Relaxed point defects in Sr4Zn3Si20 (Pm-3n)

Each is one defect in a periodic cell, named by the atoms that it adds and removes. Nearby atoms may have rearranged, and its site needn't be the most stable one. Unless it was free, the lattice is the bulk crystal's, which may come from another functional.

One Sr vacancy (Si40Sr7Zn6), relaxed in r2SCAN:
53
Lattice="10.33 0 0 0 10.33 0 0 0 10.33" pbc="T T T"
Sr 0 0 0
Si 3.155 1.196 0
Si 7.184 1.198 0
Zn 5.168 2.576 0
Sr 7.748 5.165 0
Zn 5.168 7.754 0
Si 3.155 9.134 0
Si 7.184 9.132 0
Si 10.327 3.174 1.2
Si 10.327 7.156 1.2
Si 1.895 1.91 1.895
Si 8.441 1.906 1.898
Si 1.895 8.42 1.895
Si 8.441 8.424 1.898
Si 5.168 3.965 1.991
Si 5.168 6.365 1.991
Sr 5.171 0 2.561
Zn 10.327 5.165 2.589
Si 1.207 0 3.142
Si 9.127 0 3.158
Si 3.27 3.27 3.255
Si 7.054 3.267 3.259
Si 3.27 7.06 3.255
Si 7.054 7.063 3.259
Si 2.01 5.165 3.969
Si 8.311 5.165 3.967
Zn 2.583 0 5.165
Zn 7.748 0 5.165
Si 3.958 2.023 5.165
Si 6.368 2.007 5.165
Sr 10.324 2.604 5.165
Sr 5.165 5.165 5.165
Sr 10.324 7.726 5.165
Si 3.958 8.308 5.165
Si 6.368 8.323 5.165
Si 2.01 5.165 6.361
Si 8.311 5.165 6.363
Si 3.27 3.27 7.075
Si 7.054 3.267 7.071
Si 3.27 7.06 7.075
Si 7.054 7.063 7.071
Si 1.207 0 7.188
Si 9.127 0 7.172
Zn 10.327 5.165 7.741
Sr 5.171 0 7.769
Si 5.168 3.965 8.339
Si 5.168 6.365 8.339
Si 1.895 1.91 8.435
Si 8.441 1.906 8.432
Si 1.895 8.42 8.435
Si 8.441 8.424 8.432
Si 10.327 3.174 9.13
Si 10.327 7.156 9.13

One Zn vacancy (Si40Sr8Zn5), relaxed in r2SCAN:
53
Lattice="10.33 0 0 0 10.33 0 0 0 10.33" pbc="T T T"
Sr 10.32 0 0
Si 3.148 1.196 0
Si 7.139 1.199 0
Zn 5.141 2.586 0
Sr 2.583 5.165 0
Sr 7.748 5.165 0
Zn 5.141 7.744 0
Si 3.148 9.134 0
Si 7.139 9.131 0
Si 0.008 3.152 1.204
Si 0.008 7.178 1.204
Si 1.888 1.863 1.93
Si 8.414 1.916 1.877
Si 8.414 8.414 1.877
Si 1.888 8.467 1.93
Si 5.157 3.961 2.013
Si 5.157 6.369 2.013
Zn 0.024 5.165 2.579
Sr 5.005 0 2.737
Si 9.094 0 3.117
Si 1.154 0 3.191
Si 7.082 3.288 3.249
Si 7.082 7.042 3.249
Si 3.277 3.235 3.302
Si 3.277 7.095 3.302
Si 2.017 5.165 3.969
Si 8.356 5.165 3.966
Zn 7.748 0 5.165
Si 4.011 1.974 5.165
Si 6.401 2.048 5.165
Sr 0.16 2.428 5.165
Sr 5.175 5.165 5.165
Sr 0.16 7.902 5.165
Si 6.401 8.282 5.165
Si 4.011 8.356 5.165
Si 2.017 5.165 6.361
Si 8.356 5.165 6.364
Si 3.277 3.235 7.028
Si 3.277 7.095 7.028
Si 1.154 0 7.139
Si 7.082 3.288 7.081
Si 7.082 7.042 7.081
Si 9.094 0 7.213
Sr 5.005 0 7.593
Zn 0.024 5.165 7.751
Si 5.157 3.961 8.318
Si 5.157 6.369 8.318
Si 1.888 1.863 8.4
Si 1.888 8.467 8.4
Si 8.414 1.916 8.453
Si 8.414 8.414 8.453
Si 0.008 3.152 9.126
Si 0.008 7.178 9.126

One Si vacancy (Si39Sr8Zn6), relaxed in r2SCAN:
53
Lattice="10.33 0 0 0 10.33 0 0 0 10.33" pbc="T T T"
Zn 5.165 7.777 0.002
Sr 0 0.205 0.053
Sr 2.316 4.703 0.157
Sr 8.014 4.703 0.157
Si 0 7.117 1.139
Si 2.034 1.847 1.932
Si 8.296 1.847 1.932
Si 1.876 8.407 1.873
Si 8.454 8.407 1.873
Si 5.165 3.98 1.978
Si 5.165 6.366 1.961
Sr 5.165 0.192 2.542
Zn 0 5.304 2.776
Si 1.216 0.002 3.13
Si 9.114 0.002 3.13
Si 3.27 7.058 3.225
Si 7.06 7.058 3.225
Si 3.324 3.209 3.285
Si 7.006 3.209 3.285
Si 2.069 5.141 3.955
Si 8.261 5.141 3.955
Sr 5.165 5.177 5.149
Si 3.962 8.336 5.12
Si 6.368 8.336 5.12
Zn 2.576 0.012 5.165
Zn 7.754 0.012 5.165
Si 3.966 2.01 5.242
Si 6.364 2.01 5.242
Sr 0 7.863 5.256
Sr 0 2.615 5.36
Si 2.044 5.209 6.341
Si 8.286 5.209 6.341
Si 3.284 7.106 7.045
Si 7.046 7.106 7.045
Si 3.279 3.315 7.092
Si 7.051 3.315 7.092
Si 1.204 10.316 7.183
Si 9.126 10.316 7.183
Zn 0 5.226 7.618
Sr 5.165 10.257 7.774
Si 5.165 4.044 8.34
Si 5.165 6.426 8.331
Si 1.881 1.916 8.374
Si 8.449 1.916 8.374
Si 1.897 8.433 8.434
Si 8.433 8.433 8.434
Si 0 3.19 8.848
Si 0 7.165 9.082
Si 3.167 1.208 10.314
Si 7.163 1.208 10.314
Zn 5.165 2.606 10.289
Si 3.144 9.147 10.322
Si 7.186 9.147 10.322
